Relaxed point defects in WMo (Cmmm)

Each is one defect in a periodic cell, named by the atoms that it adds and removes. Nearby atoms may have rearranged, and its site needn't be the most stable one. Unless it was free, the lattice is the bulk crystal's, which may come from another functional.

Lu in place of one W atom (LuMo24W23), relaxed in r2SCAN:
48
Lattice="9.4784 0 0 3.1595 0 -8.9366 0 8.942 -4.4683" pbc="T T T"
Mo 4.737 4.475 -11.17
Mo 3.161 6.698 -11.159
Mo 6.323 6.703 -11.162
Mo 9.474 6.699 -11.166
Mo 4.774 8.939 -11.131
Mo 11.022 8.94 -11.125
W 6.326 0 -8.936
W 7.898 2.234 -8.939
W 4.776 2.289 -8.937
W 11.02 2.287 -8.934
W 3.159 4.475 -8.935
W 6.319 4.464 -8.936
W 9.478 4.462 -8.94
W 4.738 6.699 -8.926
W 7.899 6.705 -8.946
W 11.06 6.692 -8.936
W 3.157 8.941 -8.924
Mo 7.9 0.002 -6.705
Mo 3.159 2.245 -6.687
Mo 6.324 2.239 -6.694
Mo 9.473 2.239 -6.701
Mo 1.58 4.471 -6.702
Mo 4.74 4.481 -6.692
Mo 7.898 4.461 -6.713
Mo 3.165 6.703 -6.704
Mo 6.314 6.703 -6.71
Mo 9.479 6.697 -6.718
Mo 4.738 8.94 -6.7
W 6.319 0 -4.468
W 9.48 0.001 -4.481
W 4.739 2.237 -4.459
W 7.9 2.243 -4.479
W 1.578 2.25 -4.469
W 3.16 4.48 -4.465
W 6.319 4.477 -4.469
W 9.479 4.467 -4.47
W 1.618 6.655 -4.471
W 4.74 6.708 -4.466
W 7.862 6.653 -4.468
Mo 1.616 0.002 -2.28
Mo 7.864 0.003 -2.274
Mo 3.164 2.243 -2.239
Mo 6.315 2.239 -2.243
Mo 9.477 2.244 -2.246
Mo 4.739 4.471 -2.234
Mo 7.901 4.467 -2.235
Lu 0 0 0
W 6.312 0 -0.001

Lu in place of one Mo atom (LuMo23W24), relaxed in r2SCAN:
48
Lattice="9.4784 0 0 3.1595 0 -8.9366 0 8.942 -4.4683" pbc="T T T"
Mo 7.897 4.485 -11.169
Mo 11.061 4.483 -11.172
Mo 3.128 6.661 -11.17
Mo 6.351 6.661 -11.173
Mo 9.478 6.711 -11.169
W 4.739 2.237 -8.947
W 7.904 2.243 -8.943
W 11.054 2.239 -8.947
W 3.16 4.468 -8.938
W 6.318 4.474 -8.936
W 9.478 4.471 -8.937
W 4.739 6.705 -8.926
W 7.903 6.703 -8.926
W 11.053 6.699 -8.93
W 6.352 8.939 -8.885
Lu 4.739 0 -6.702
Mo 7.907 0.001 -6.7
Mo 11.05 -0.001 -6.705
Mo 9.479 2.231 -6.704
Mo 3.127 2.281 -6.7
Mo 6.351 2.281 -6.704
Mo 4.739 4.471 -6.701
Mo 7.895 4.459 -6.702
Mo 11.06 4.457 -6.704
Mo 3.162 6.685 -6.702
Mo 6.318 6.697 -6.692
Mo 9.478 6.703 -6.712
Mo 4.74 8.94 -6.687
W 9.479 0.002 -4.469
W 1.573 2.239 -4.466
W 4.738 2.239 -4.454
W 7.904 2.239 -4.459
W 3.159 4.471 -4.468
W 6.32 4.478 -4.458
W 9.478 4.464 -4.479
W 1.581 6.703 -4.483
W 4.746 6.703 -4.471
W 7.893 6.703 -4.477
W 6.319 8.94 -4.468
W 3.125 -0.001 -4.408
Mo 1.579 0.002 -2.25
Mo 7.899 0 -2.234
Mo 6.319 2.239 -2.224
Mo 9.48 2.245 -2.245
Mo 3.157 2.257 -2.235
Mo 1.58 4.471 -2.236
W 3.194 0.001 -0.06
W 9.446 0.003 -0.051
